Relaxed structures from a DFT study of the reaction O-GaEt2* + H2O → O-GaEt(OH)* + C2H6 (co-reactant's ligand exchange; following O-H* + GaEt3 → O-GaEt2* + C2H6; the grafted Ga is bonded to two O of the surface) on amorphous InGaZnO4 with 6.9 OH per nm²

They can include metastable forms and reference structures, such as a clean host or a free molecule. Learned potentials proposed many of the starting structures, and made any amorphous part.

A slab (C4Ga13H23In12O55Zn12), relaxed in r2SCAN+rVV10 with the first 49 atoms held:
119
Lattice="10.829 0 0 0.3179 10.7511 0 0 0 27.5" pbc="T T F"
H 6.159 1.301 6.038
H 9.985 6.903 6
O 6.706 1.677 6.732
H 1.831 8.44 6.737
O 10.09 6.826 6.95
O 8.868 9.608 7.05
H 6.772 5.285 7.134
O 2.513 8.651 7.381
H 3.297 10.146 7.561
Zn 3.717 7.121 7.902
Zn 6.086 3.032 8.03
O 6.423 4.947 7.963
O 2.601 5.678 8.016
In 7.698 0.346 8.124
Zn 0.766 6.134 8.088
Ga 9.493 8.29 8.071
O 3.888 10.652 8.162
O 5.386 7.717 8.442
O 4.489 2.702 9.114
O 0.259 7.92 9.051
O 1.716 3.176 9.243
Zn 1.709 9.127 9.236
Ga 4.83 9.322 9.173
O 7.258 2.042 9.269
In 2.622 1.39 9.402
H 9.552 5.044 9.396
O 10.501 5.272 9.447
O 6.345 10.305 9.376
O 8.415 7.617 9.45
In 3.377 4.463 9.578
In 6.727 6.307 9.645
O 9.246 10.389 9.787
O 0.994 0.127 9.881
O 3.435 8.629 10.243
In 5.629 1.426 10.6
O 8.09 4.944 10.619
O 4.987 5.459 10.582
Ga 10.218 0.599 10.681
O 9.913 2.411 10.734
Zn 8.079 2.971 10.749
In 10.23 7.105 10.838
In 7.68 9.351 10.783
In 0.573 3.853 10.89
O 3.678 0.929 11.12
O 2.184 5.177 11.183
Zn 4.381 7.154 11.381
O 6.287 7.765 11.385
O 6.467 2.804 11.964
Zn 2.419 8.977 11.968
O 0.564 8.504 11.886
O 6.58 0.072 11.976
O 1.531 2.303 12.078
O 10.39 5.542 12.205
Zn 5.673 4.573 12.292
Ga 8.673 4.978 12.435
O 9.962 0.338 12.525
O 8.762 8.324 12.455
Ga 2.893 1.195 12.868
O 3.308 7.326 12.912
Ga 7.109 7.546 13.076
Ga 10.282 9.335 13.096
O 8.904 3.29 13.178
O 7.176 5.719 13.211
In 2.311 5.445 13.256
O 3.031 10.114 13.336
In 10.767 2.173 13.435
In 6.535 1.259 13.6
O 4.259 4.614 13.656
O 4.45 1.653 13.886
O 6.009 8.473 14.211
Zn 4.096 8.627 14.166
O 0.966 4.056 14.361
O 1.647 1.381 14.489
O 1.192 6.637 14.743
Ga 4.721 3.247 14.767
O 10.805 9.623 14.846
O 6.596 2.944 15.012
Ga 8.392 3.353 14.978
O 7.438 0.037 15.069
H 1.743 7.283 15.235
Zn 1.886 10.335 15.209
O 9.735 2.131 15.434
O 9.101 4.984 15.435
O 8.405 7.924 15.506
Ga 0.178 5.275 15.579
Ga 7.041 9.18 15.578
Zn 9.241 0.327 15.749
O 2.867 8.685 15.723
In 1.481 2.628 16.133
O 3.618 3.222 16.278
Zn 10.26 8.42 16.262
Ga 8.433 6.357 16.481
H 3.31 8.702 16.579
H 3.672 4.026 16.812
O 1.404 0.713 17.019
H 3.145 6.147 17.019
O 10.27 6.643 17.014
O 0.866 4.364 17.069
O 6.091 9.034 17.12
O 9.952 10.039 17.37
O 7.035 6.021 17.528
H 0.663 0.472 17.59
H 5.946 9.87 17.571
H 6.543 6.845 17.66
H 8.663 3.87 18.047
C 3.289 6.255 18.099
H 9.291 9.985 18.065
H 4.13 6.942 18.241
H 1.765 7.755 18.449
H 3.61 5.287 18.498
Ga 0.417 5.626 18.46
H 9.902 2.821 18.719
C 2.014 6.742 18.792
C 9.182 3.604 18.972
H 8.431 3.17 19.638
C 9.865 4.819 19.604
H 9.12 5.587 19.834
H 2.186 6.83 19.868
H 10.318 4.542 20.561

A slab (C4Ga13H23In12O55Zn12), relaxed in r2SCAN+rVV10 with the first 49 atoms held:
119
Lattice="10.829 0 0 0.3179 10.7511 0 0 0 27.5" pbc="T T F"
H 6.159 1.301 6.038
H 9.985 6.903 6
O 6.706 1.677 6.732
H 1.831 8.44 6.737
O 10.09 6.826 6.95
O 8.868 9.608 7.05
H 6.772 5.285 7.134
O 2.513 8.651 7.381
H 3.297 10.146 7.561
Zn 3.717 7.121 7.902
Zn 6.086 3.032 8.03
O 6.423 4.947 7.963
O 2.601 5.678 8.016
In 7.698 0.346 8.124
Zn 0.766 6.134 8.088
Ga 9.493 8.29 8.071
O 3.888 10.652 8.162
O 5.386 7.717 8.442
O 4.489 2.702 9.114
O 0.259 7.92 9.051
O 1.716 3.176 9.243
Zn 1.709 9.127 9.236
Ga 4.83 9.322 9.173
O 7.258 2.042 9.269
In 2.622 1.39 9.402
H 9.552 5.044 9.396
O 10.501 5.272 9.447
O 6.345 10.305 9.376
O 8.415 7.617 9.45
In 3.377 4.463 9.578
In 6.727 6.307 9.645
O 9.246 10.389 9.787
O 0.994 0.127 9.881
O 3.435 8.629 10.243
In 5.629 1.426 10.6
O 8.09 4.944 10.619
O 4.987 5.459 10.582
Ga 10.218 0.599 10.681
O 9.913 2.411 10.734
Zn 8.079 2.971 10.749
In 10.23 7.105 10.838
In 7.68 9.351 10.783
In 0.573 3.853 10.89
O 3.678 0.929 11.12
O 2.184 5.177 11.183
Zn 4.381 7.154 11.381
O 6.287 7.765 11.385
O 6.467 2.804 11.964
Zn 2.419 8.977 11.968
O 0.564 8.504 11.887
O 6.58 0.072 11.975
O 1.53 2.301 12.077
O 10.39 5.542 12.205
Zn 5.673 4.574 12.292
Ga 8.673 4.979 12.434
O 9.96 0.339 12.525
O 8.762 8.324 12.454
Ga 2.892 1.193 12.867
O 3.308 7.326 12.913
Ga 7.11 7.546 13.077
Ga 10.282 9.335 13.096
O 8.903 3.293 13.18
O 7.176 5.719 13.21
In 2.31 5.445 13.257
O 3.033 10.113 13.337
In 10.767 2.173 13.434
In 6.536 1.26 13.599
O 4.259 4.612 13.656
O 4.45 1.652 13.883
O 6.011 8.473 14.214
Zn 4.098 8.625 14.168
O 0.966 4.055 14.36
O 1.646 1.379 14.489
O 1.192 6.635 14.746
Ga 4.721 3.245 14.764
O 10.804 9.625 14.846
O 6.596 2.946 15.012
Ga 8.393 3.357 14.979
O 7.438 0.036 15.064
H 1.745 7.276 15.243
Zn 1.885 10.33 15.206
O 9.737 2.134 15.433
O 9.101 4.986 15.444
O 8.408 7.919 15.501
Ga 0.18 5.272 15.581
Ga 7.048 9.179 15.578
Zn 9.238 0.332 15.747
O 2.868 8.681 15.724
In 1.473 2.621 16.133
O 3.619 3.208 16.277
Zn 10.259 8.424 16.262
Ga 8.441 6.36 16.491
H 3.289 8.709 16.59
H 3.703 3.981 16.847
O 1.405 0.706 17.018
O 10.279 6.648 17.018
O 0.859 4.352 17.07
O 6.119 9.034 17.132
O 9.926 10.043 17.367
O 7.048 6.038 17.549
H 0.676 0.466 17.605
H 5.951 9.872 17.571
H 2.623 6.611 17.745
H 6.565 6.866 17.684
H 8.642 3.901 18.123
H 9.257 9.987 18.054
H 1.245 8.681 18.306
Ga 0.435 5.634 18.457
H 9.915 2.852 18.733
C 2.079 6.694 18.695
C 9.203 3.63 19.022
C 1.864 8.167 19.049
H 2.806 8.721 19.115
H 2.714 6.216 19.447
C 9.905 4.843 19.636
H 8.483 3.185 19.716
H 9.169 5.612 19.888
H 1.357 8.282 20.01
H 10.385 4.564 20.579

A slab (C4Ga13H23In12O55Zn12), relaxed in r2SCAN+rVV10 with the first 49 atoms held:
119
Lattice="10.829 0 0 0.3179 10.7511 0 0 0 27.5" pbc="T T F"
H 6.159 1.301 6.038
H 9.985 6.903 6
O 6.706 1.677 6.732
H 1.831 8.44 6.737
O 10.09 6.826 6.95
O 8.868 9.608 7.05
H 6.772 5.285 7.134
O 2.513 8.651 7.381
H 3.297 10.146 7.561
Zn 3.717 7.121 7.902
Zn 6.086 3.032 8.03
O 6.423 4.947 7.963
O 2.601 5.678 8.016
In 7.698 0.346 8.124
Zn 0.766 6.134 8.088
Ga 9.493 8.29 8.071
O 3.888 10.652 8.162
O 5.386 7.717 8.442
O 4.489 2.702 9.114
O 0.259 7.92 9.051
O 1.716 3.176 9.243
Zn 1.709 9.127 9.236
Ga 4.83 9.322 9.173
O 7.258 2.042 9.269
In 2.622 1.39 9.402
H 9.552 5.044 9.396
O 10.501 5.272 9.447
O 6.345 10.305 9.376
O 8.415 7.617 9.45
In 3.377 4.463 9.578
In 6.727 6.307 9.645
O 9.246 10.389 9.787
O 0.994 0.127 9.881
O 3.435 8.629 10.243
In 5.629 1.426 10.6
O 8.09 4.944 10.619
O 4.987 5.459 10.582
Ga 10.218 0.599 10.681
O 9.913 2.411 10.734
Zn 8.079 2.971 10.749
In 10.23 7.105 10.838
In 7.68 9.351 10.783
In 0.573 3.853 10.89
O 3.678 0.929 11.12
O 2.184 5.177 11.183
Zn 4.381 7.154 11.381
O 6.287 7.765 11.385
O 6.467 2.804 11.964
Zn 2.419 8.977 11.968
O 0.564 8.504 11.887
O 6.581 0.073 11.975
O 1.53 2.302 12.077
O 10.39 5.542 12.205
Zn 5.673 4.573 12.292
Ga 8.673 4.979 12.434
O 9.961 0.338 12.525
O 8.762 8.325 12.455
Ga 2.892 1.194 12.867
O 3.309 7.326 12.913
Ga 7.109 7.546 13.077
Ga 10.282 9.335 13.096
O 8.903 3.293 13.181
O 7.176 5.719 13.21
In 2.31 5.445 13.257
O 3.032 10.114 13.337
In 10.766 2.173 13.434
In 6.537 1.26 13.599
O 4.259 4.612 13.656
O 4.45 1.652 13.882
O 6.011 8.473 14.213
Zn 4.098 8.628 14.167
O 0.965 4.055 14.36
O 1.645 1.379 14.49
O 1.194 6.634 14.747
Ga 4.721 3.245 14.765
O 10.804 9.625 14.847
O 6.596 2.947 15.012
Ga 8.393 3.358 14.981
O 7.437 0.037 15.065
H 1.747 7.276 15.244
Zn 1.887 10.331 15.208
O 9.737 2.135 15.434
O 9.102 4.987 15.445
O 8.405 7.922 15.51
Ga 0.18 5.273 15.581
Ga 7.042 9.181 15.58
Zn 9.239 0.332 15.745
O 2.873 8.683 15.724
In 1.47 2.621 16.134
O 3.617 3.206 16.277
Zn 10.259 8.426 16.266
Ga 8.44 6.361 16.493
H 3.304 8.716 16.585
H 3.702 3.978 16.849
O 1.402 0.707 17.02
O 10.281 6.65 17.018
O 0.859 4.354 17.071
O 6.095 9.038 17.122
O 9.929 10.047 17.367
O 7.046 6.027 17.548
H 0.67 0.466 17.601
H 5.94 9.874 17.569
H 6.555 6.851 17.682
H 2.654 6.584 17.773
H 8.696 3.878 18.09
H 9.265 9.992 18.059
H 1.289 8.676 18.24
Ga 0.441 5.638 18.457
C 2.088 6.693 18.707
H 9.936 2.843 18.78
C 9.215 3.63 19.02
C 1.873 8.176 19.018
H 2.818 8.723 19.105
H 2.702 6.231 19.486
C 9.899 4.856 19.629
H 8.466 3.207 19.694
H 9.153 5.626 19.853
H 1.331 8.321 19.956
H 10.361 4.594 20.586

A slab (C4Ga13H23In12O55Zn12), relaxed in r2SCAN+rVV10 with the first 49 atoms held:
119
Lattice="10.829 0 0 0.3179 10.7511 0 0 0 27.5" pbc="T T F"
H 6.159 1.301 6.038
H 9.985 6.903 6
O 6.706 1.677 6.732
H 1.832 8.44 6.737
O 10.09 6.826 6.95
O 8.868 9.608 7.05
H 6.772 5.285 7.134
O 2.513 8.651 7.381
H 3.297 10.146 7.561
Zn 3.717 7.121 7.902
Zn 6.086 3.032 8.03
O 6.423 4.947 7.963
O 2.601 5.678 8.016
In 7.698 0.346 8.124
Zn 0.766 6.134 8.088
Ga 9.493 8.29 8.071
O 3.888 10.652 8.162
O 5.386 7.717 8.442
O 4.489 2.702 9.114
O 0.259 7.92 9.051
O 1.716 3.176 9.243
Zn 1.709 9.127 9.236
Ga 4.83 9.322 9.173
O 7.258 2.042 9.269
In 2.622 1.39 9.402
H 9.552 5.044 9.396
O 10.501 5.272 9.447
O 8.415 7.617 9.45
O 6.345 10.305 9.376
In 3.377 4.463 9.578
In 6.727 6.307 9.645
O 9.246 10.39 9.787
O 0.994 0.127 9.881
O 3.435 8.628 10.243
In 5.629 1.426 10.6
O 8.09 4.944 10.619
O 4.987 5.459 10.582
Ga 10.218 0.599 10.681
O 9.913 2.411 10.734
Zn 8.079 2.971 10.749
In 10.23 7.105 10.838
In 7.68 9.351 10.783
In 0.573 3.853 10.89
O 3.678 0.929 11.12
O 2.184 5.177 11.183
Zn 4.381 7.154 11.381
O 6.286 7.765 11.385
O 6.467 2.804 11.964
Zn 2.419 8.978 11.968
O 0.55 8.521 11.878
O 6.557 0.072 11.982
O 10.422 5.55 12.208
O 1.527 2.338 12.287
Zn 5.698 4.579 12.26
Ga 8.698 4.99 12.437
O 9.993 0.355 12.533
O 8.744 8.319 12.455
Ga 2.933 1.224 12.824
O 3.266 7.358 12.886
Ga 7.092 7.545 13.085
Ga 10.241 9.348 13.072
O 8.936 3.311 13.155
O 7.184 5.721 13.197
In 2.277 5.452 13.279
O 2.947 10.187 13.329
O 4.239 4.653 13.546
In 6.473 1.26 13.617
In 10.752 2.159 13.632
O 4.379 1.722 13.906
O 5.943 8.478 14.15
Zn 4.052 8.603 14.166
O 0.994 4.078 14.535
Ga 4.74 3.374 14.742
O 1.268 6.614 14.824
O 10.712 9.582 14.833
O 1.418 1.287 14.927
O 6.566 2.983 14.93
Ga 8.34 3.41 14.939
Zn 1.79 10.167 15.003
O 7.303 0.015 15.093
H 1.804 7.261 15.323
O 9.534 2.109 15.434
O 9.082 5.016 15.383
O 8.208 7.943 15.629
Ga 6.852 9.184 15.603
Ga 10.96 5.365 15.724
O 2.884 8.729 15.745
Zn 9.083 0.334 15.802
In 1.862 2.829 16.155
O 3.815 3.585 16.277
Zn 10.142 8.43 16.279
Ga 8.407 6.331 16.516
H 3.478 8.917 16.488
O 10.219 6.675 16.948
O 5.598 9.155 16.92
H 5.831 1.256 17.09
O 0.673 4.239 17.179
O 9.92 10.059 17.351
O 7.064 5.703 17.515
H 5.679 9.891 17.535
H 6.404 6.383 17.687
O 2.659 1.887 17.924
C 5.836 1.798 18.042
H 6.756 2.391 18.045
H 0.908 4.69 17.994
Ga 4.302 3.029 18.054
H 9.37 10.053 18.136
H 2.09 1.818 18.695
H 3.495 5.336 18.673
H 6.649 0.117 19.212
C 5.817 0.833 19.23
H 4.889 0.252 19.269
C 3.851 4.501 19.288
H 4.774 4.85 19.761
H 1.866 3.822 19.921
H 5.888 1.365 20.182
C 2.816 4.149 20.358
H 3.159 3.334 21.001
H 2.586 4.996 21.011

A slab (C4Ga13H23In12O55Zn12), relaxed in r2SCAN+rVV10 with the first 49 atoms held:
119
Lattice="10.829 0 0 0.3179 10.7511 0 0 0 30" pbc="T T F"
H 6.159 1.301 6.038
H 9.985 6.903 6
O 6.706 1.677 6.732
H 1.831 8.44 6.737
O 10.09 6.826 6.95
O 8.868 9.608 7.05
H 6.772 5.285 7.134
O 2.513 8.651 7.381
H 3.297 10.146 7.561
Zn 3.717 7.121 7.902
Zn 6.086 3.032 8.03
O 6.423 4.947 7.963
O 2.601 5.678 8.016
In 7.698 0.346 8.124
Zn 0.766 6.134 8.088
Ga 9.493 8.29 8.071
O 3.888 10.652 8.162
O 5.386 7.717 8.442
O 4.489 2.702 9.114
O 0.259 7.92 9.051
O 1.716 3.176 9.243
Zn 1.709 9.127 9.236
Ga 4.83 9.322 9.173
O 7.258 2.042 9.269
In 2.622 1.39 9.402
H 9.552 5.044 9.396
O 10.501 5.272 9.447
O 6.345 10.305 9.376
O 8.415 7.617 9.45
In 3.377 4.463 9.578
In 6.727 6.307 9.645
O 9.246 10.389 9.787
O 0.994 0.127 9.881
O 3.435 8.629 10.243
In 5.629 1.426 10.6
O 8.09 4.944 10.619
O 4.987 5.459 10.582
Ga 10.218 0.599 10.681
O 9.913 2.411 10.734
Zn 8.079 2.971 10.749
In 10.23 7.105 10.838
In 7.68 9.351 10.783
In 0.573 3.853 10.89
O 3.678 0.929 11.12
O 2.184 5.177 11.183
Zn 4.381 7.154 11.381
O 6.287 7.765 11.385
O 6.467 2.804 11.964
Zn 2.419 8.977 11.968
O 0.564 8.504 11.886
O 6.58 0.072 11.976
O 1.53 2.303 12.077
O 10.39 5.542 12.205
Zn 5.673 4.573 12.291
Ga 8.673 4.978 12.435
O 9.962 0.338 12.525
O 8.763 8.324 12.454
Ga 2.892 1.195 12.868
O 3.308 7.326 12.913
Ga 7.11 7.546 13.077
Ga 10.283 9.335 13.096
O 8.904 3.29 13.178
O 7.176 5.719 13.21
In 2.31 5.445 13.256
O 3.031 10.115 13.337
In 10.767 2.172 13.435
In 6.535 1.259 13.6
O 4.258 4.612 13.655
O 4.45 1.654 13.883
O 6.009 8.473 14.211
Zn 4.095 8.628 14.166
O 0.967 4.057 14.361
O 1.647 1.382 14.489
O 1.189 6.639 14.742
Ga 4.721 3.247 14.767
O 10.805 9.624 14.846
O 6.596 2.945 15.011
Ga 8.393 3.353 14.977
O 7.438 0.037 15.069
H 1.741 7.283 15.235
Zn 1.886 10.336 15.21
O 9.736 2.132 15.434
O 9.101 4.985 15.433
O 8.404 7.923 15.502
Ga 0.177 5.276 15.577
Ga 7.041 9.18 15.577
Zn 9.241 0.328 15.75
O 2.867 8.685 15.723
In 1.48 2.629 16.132
O 3.618 3.222 16.278
Zn 10.259 8.42 16.261
Ga 8.432 6.357 16.478
H 3.31 8.702 16.579
H 3.674 4.025 16.813
O 1.403 0.715 17.019
H 3.149 6.146 17.018
O 10.269 6.644 17.014
O 0.867 4.366 17.068
O 6.092 9.034 17.119
O 9.95 10.038 17.369
O 7.033 6.022 17.526
H 0.664 0.473 17.592
H 5.952 9.869 17.573
H 6.542 6.845 17.658
H 8.668 3.869 18.049
C 3.29 6.259 18.098
H 9.291 9.985 18.066
H 4.131 6.947 18.239
H 1.764 7.759 18.435
H 3.61 5.293 18.502
Ga 0.417 5.629 18.459
H 9.91 2.821 18.718
C 2.013 6.75 18.785
C 9.189 3.603 18.973
H 8.44 3.166 19.64
C 9.871 4.818 19.606
H 9.124 5.584 19.839
H 2.184 6.845 19.861
H 10.328 4.541 20.56

A slab (C4Ga13H25In12O56Zn12), relaxed in r2SCAN+rVV10 with the first 49 atoms held:
122
Lattice="10.829 0 0 0.3179 10.7511 0 0 0 30" pbc="T T F"
H 6.159 1.301 6.038
H 9.985 6.903 6
O 6.706 1.677 6.732
H 1.831 8.44 6.737
O 10.09 6.826 6.95
O 8.868 9.608 7.05
H 6.772 5.285 7.134
O 2.513 8.651 7.381
H 3.297 10.146 7.561
Zn 3.717 7.121 7.902
Zn 6.086 3.032 8.03
O 6.423 4.947 7.963
O 2.601 5.678 8.016
In 7.698 0.346 8.124
Zn 0.766 6.134 8.088
Ga 9.493 8.29 8.071
O 3.888 10.652 8.162
O 5.386 7.717 8.442
O 4.489 2.702 9.114
O 0.259 7.92 9.051
O 1.716 3.176 9.243
Zn 1.709 9.127 9.236
Ga 4.83 9.322 9.173
O 7.258 2.042 9.269
In 2.622 1.39 9.402
H 9.552 5.044 9.396
O 10.501 5.272 9.447
O 6.345 10.305 9.376
O 8.415 7.617 9.45
In 3.377 4.463 9.578
In 6.727 6.307 9.645
O 9.246 10.389 9.787
O 0.994 0.127 9.881
O 3.435 8.629 10.243
In 5.629 1.426 10.6
O 8.09 4.944 10.619
O 4.987 5.459 10.582
Ga 10.218 0.599 10.681
O 9.913 2.411 10.734
Zn 8.079 2.971 10.749
In 10.23 7.105 10.838
In 7.68 9.351 10.783
In 0.573 3.853 10.89
O 3.678 0.929 11.12
O 2.184 5.177 11.183
Zn 4.381 7.154 11.381
O 6.287 7.765 11.385
O 6.467 2.804 11.964
Zn 2.419 8.977 11.968
O 0.575 8.483 11.924
O 6.597 0.103 11.953
O 1.53 2.332 12.2
O 10.4 5.53 12.209
Zn 5.688 4.598 12.292
Ga 8.673 4.978 12.437
O 8.794 8.322 12.377
O 10.017 0.326 12.541
Ga 2.913 1.236 12.834
O 3.274 7.337 12.9
Ga 10.258 9.314 13.113
O 8.897 3.284 13.183
O 7.166 5.722 13.189
Ga 7.175 7.573 13.162
In 2.291 5.441 13.253
O 2.968 10.18 13.302
In 10.748 2.158 13.528
In 6.49 1.307 13.569
O 4.244 4.644 13.639
O 4.394 1.697 13.902
O 5.951 8.647 14.048
Zn 4.089 8.631 14.098
O 0.963 4.077 14.416
O 1.524 1.34 14.752
Ga 4.69 3.299 14.778
O 1.216 6.676 14.756
O 10.759 9.611 14.891
O 7.391 0.092 14.971
O 6.551 2.999 15.003
Ga 8.348 3.394 14.976
Zn 1.847 10.21 14.959
O 8.199 7.878 15.055
H 1.807 7.213 15.306
O 9.086 5.036 15.362
O 9.654 2.155 15.472
Ga 6.992 9.247 15.469
Ga 10.966 5.344 15.568
Zn 9.143 0.359 15.741
O 3.084 8.861 15.795
In 1.439 2.742 16.24
Ga 8.369 6.502 16.249
O 3.591 3.325 16.295
H 3.828 9.105 16.377
Zn 10.477 8.6 16.573
H 3.705 4.119 16.832
O 10.145 6.759 16.94
O 5.859 9.068 16.894
O 0.77 4.504 17.111
O 9.087 9.86 17.203
O 6.966 6.208 17.317
H 6.419 7.008 17.338
H 1.998 9.136 17.345
H 2.686 6.814 17.518
O 1.142 9.49 17.639
H 6.145 9.599 17.643
O 1.154 1.275 17.702
H 8.073 3.924 17.712
H 1.251 10.515 17.68
H 9.409 2.849 18.134
H 9.217 10.178 18.101
C 8.665 3.538 18.546
Ga 10.822 5.604 18.48
H 1.051 1.624 18.592
H 3.175 5.505 18.582
C 2.786 6.527 18.57
H 3.561 7.166 19.005
H 7.972 2.957 19.163
C 9.304 4.683 19.335
C 1.458 6.616 19.326
H 1.148 7.66 19.422
H 8.542 5.424 19.591
H 9.691 4.307 20.29
H 1.586 6.247 20.349

A slab (C4Ga13H25In12O56Zn12), relaxed in r2SCAN+rVV10 with the first 49 atoms held:
122
Lattice="10.829 0 0 0.3179 10.7511 0 0 0 30" pbc="T T F"
H 6.159 1.301 6.038
H 9.985 6.903 6
O 6.706 1.677 6.732
H 1.831 8.44 6.737
O 10.09 6.826 6.95
O 8.868 9.608 7.05
H 6.772 5.285 7.134
O 2.513 8.651 7.381
H 3.297 10.146 7.561
Zn 3.717 7.121 7.902
Zn 6.086 3.032 8.03
O 6.423 4.947 7.963
O 2.601 5.678 8.016
In 7.698 0.346 8.124
Zn 0.766 6.134 8.088
Ga 9.493 8.29 8.071
O 3.888 10.652 8.162
O 5.386 7.717 8.442
O 4.489 2.702 9.114
O 0.259 7.92 9.051
O 1.716 3.176 9.243
Zn 1.709 9.127 9.236
Ga 4.83 9.322 9.173
O 7.258 2.042 9.269
In 2.622 1.39 9.402
H 9.552 5.044 9.396
O 10.501 5.272 9.447
O 6.345 10.305 9.376
O 8.415 7.617 9.45
In 3.377 4.463 9.578
In 6.727 6.307 9.645
O 9.246 10.389 9.787
O 0.994 0.127 9.881
O 3.435 8.629 10.243
In 5.629 1.426 10.6
O 8.09 4.944 10.619
O 4.987 5.459 10.582
Ga 10.218 0.599 10.681
O 9.913 2.411 10.734
Zn 8.079 2.971 10.749
In 10.23 7.105 10.838
In 7.68 9.351 10.783
In 0.573 3.853 10.89
O 3.678 0.929 11.12
O 2.184 5.177 11.183
Zn 4.381 7.154 11.381
O 6.287 7.765 11.385
O 6.467 2.804 11.964
Zn 2.419 8.977 11.968
O 0.574 8.486 11.923
O 6.598 0.103 11.953
O 1.528 2.326 12.202
O 10.399 5.531 12.209
Zn 5.688 4.599 12.289
Ga 8.672 4.979 12.436
O 8.792 8.323 12.378
O 10.014 0.329 12.542
Ga 2.912 1.232 12.833
O 3.273 7.337 12.898
Ga 10.255 9.317 13.111
O 8.898 3.287 13.185
O 7.165 5.722 13.189
Ga 7.171 7.575 13.165
In 2.293 5.442 13.252
O 2.96 10.179 13.309
In 10.749 2.159 13.534
In 6.488 1.307 13.567
O 4.243 4.643 13.64
O 4.393 1.698 13.898
O 5.941 8.648 14.046
Zn 4.078 8.627 14.106
O 0.96 4.074 14.408
O 1.516 1.338 14.768
Ga 4.691 3.298 14.775
O 1.218 6.675 14.75
O 10.751 9.62 14.889
O 7.377 0.093 14.973
O 6.55 3.001 15.003
Ga 8.346 3.398 14.975
Zn 1.844 10.206 14.972
O 8.185 7.876 15.051
H 1.806 7.208 15.311
O 9.084 5.041 15.366
O 9.646 2.159 15.481
Ga 6.979 9.247 15.469
Ga 10.966 5.345 15.555
Zn 9.129 0.365 15.738
O 3.058 8.835 15.799
In 1.442 2.75 16.243
Ga 8.372 6.509 16.25
O 3.601 3.308 16.298
H 3.796 9.08 16.388
Zn 10.475 8.622 16.571
H 3.758 4.059 16.881
O 10.151 6.781 16.927
O 5.846 9.059 16.894
O 0.778 4.517 17.098
O 9.063 9.861 17.198
O 6.986 6.213 17.339
H 6.432 7.008 17.356
H 1.964 9.165 17.453
H 6.132 9.589 17.644
O 1.169 1.305 17.73
O 1.098 9.545 17.665
H 1.228 10.571 17.705
H 8.212 3.994 17.824
H 9.193 10.175 18.097
H 2.217 6.999 18.187
H 9.529 2.926 18.304
Ga 10.912 5.694 18.452
H 1.063 1.664 18.616
C 8.792 3.64 18.681
C 1.689 6.644 19.081
H 8.09 3.097 19.321
H 2.846 4.804 19.29
C 9.442 4.812 19.421
H 8.684 5.562 19.664
H 1.444 7.53 19.672
C 2.6 5.699 19.87
H 3.548 6.168 20.15
H 9.851 4.471 20.379
H 2.122 5.358 20.792

A slab (C4Ga13H25In12O56Zn12), relaxed in r2SCAN+rVV10 with the first 49 atoms held:
122
Lattice="10.829 0 0 0.3179 10.7511 0 0 0 30" pbc="T T F"
H 6.159 1.301 6.038
H 9.985 6.903 6
O 6.706 1.677 6.732
H 1.831 8.44 6.737
O 10.09 6.826 6.95
O 8.868 9.608 7.05
H 6.772 5.285 7.134
O 2.513 8.651 7.381
H 3.297 10.146 7.561
Zn 3.717 7.121 7.902
Zn 6.086 3.032 8.03
O 6.423 4.947 7.963
O 2.601 5.678 8.016
In 7.698 0.346 8.124
Zn 0.766 6.134 8.088
Ga 9.493 8.29 8.071
O 3.888 10.652 8.162
O 5.386 7.717 8.442
O 4.489 2.702 9.114
O 0.259 7.92 9.051
O 1.716 3.176 9.243
Zn 1.709 9.127 9.236
Ga 4.83 9.322 9.173
O 7.258 2.042 9.269
In 2.622 1.39 9.402
H 9.552 5.044 9.396
O 10.501 5.272 9.447
O 6.345 10.305 9.376
O 8.415 7.617 9.45
In 3.377 4.463 9.578
In 6.727 6.307 9.645
O 9.246 10.389 9.787
O 0.994 0.127 9.881
O 3.435 8.629 10.243
In 5.629 1.426 10.6
O 8.09 4.944 10.619
O 4.987 5.459 10.582
Ga 10.218 0.599 10.681
O 9.913 2.411 10.734
Zn 8.079 2.971 10.749
In 10.23 7.105 10.838
In 7.68 9.351 10.783
In 0.573 3.853 10.89
O 3.678 0.929 11.12
O 2.184 5.177 11.183
Zn 4.381 7.154 11.381
O 6.287 7.765 11.385
O 6.467 2.804 11.964
Zn 2.419 8.977 11.968
O 0.559 8.498 11.923
O 6.568 0.072 11.968
O 1.539 2.323 12.144
O 10.403 5.537 12.199
Zn 5.678 4.576 12.293
Ga 8.688 4.97 12.435
O 10.003 0.331 12.538
O 8.768 8.318 12.467
Ga 2.915 1.227 12.868
O 3.306 7.334 12.914
Ga 7.123 7.529 13.056
Ga 10.273 9.332 13.15
O 8.904 3.285 13.175
O 7.185 5.708 13.2
In 2.31 5.431 13.266
O 3.051 10.136 13.296
In 10.775 2.174 13.496
In 6.555 1.297 13.58
O 4.265 4.627 13.653
O 4.453 1.681 13.883
Zn 4.166 8.622 14.106
O 6.061 8.441 14.212
O 0.984 4.068 14.396
O 1.632 1.334 14.609
Ga 4.733 3.273 14.78
O 1.228 6.646 14.77
O 10.804 9.609 14.91
O 7.49 0.059 14.963
O 6.6 2.977 15.003
Ga 8.392 3.414 14.98
Zn 1.887 10.209 14.977
H 1.776 7.241 15.302
O 9.721 2.184 15.444
O 9.122 5.057 15.378
Ga 0.188 5.307 15.623
Ga 7.033 9.263 15.564
Zn 9.242 0.376 15.771
O 8.397 8.053 15.753
O 3.169 8.895 15.79
In 1.488 2.65 16.199
O 3.635 3.24 16.289
H 3.906 9.203 16.359
Ga 8.456 6.39 16.503
Zn 10.308 8.568 16.632
H 3.712 4.025 16.847
O 5.766 9.477 16.87
O 0.858 4.394 17.1
O 10.257 6.634 17.092
H 2.041 8.795 17.16
H 5.799 10.349 17.276
O 1.149 1.026 17.449
O 7.011 5.772 17.358
H 2.91 6.536 17.427
O 9.565 10.218 17.476
H 6.421 6.484 17.626
O 1.226 9.097 17.608
H 1.311 10.091 17.633
H 8.715 10.163 17.92
H 0.397 1.223 18.021
H 9.346 2.952 18.005
H 3.444 5.241 18.498
C 3.071 6.27 18.477
Ga 0.226 5.488 18.559
H 3.881 6.907 18.849
C 9.422 3.102 19.087
H 8.615 5.102 19.194
C 1.798 6.402 19.316
H 10.297 2.539 19.429
C 9.545 4.585 19.45
H 1.541 7.455 19.445
H 8.544 2.639 19.546
H 1.974 6.004 20.32
H 9.665 4.696 20.532
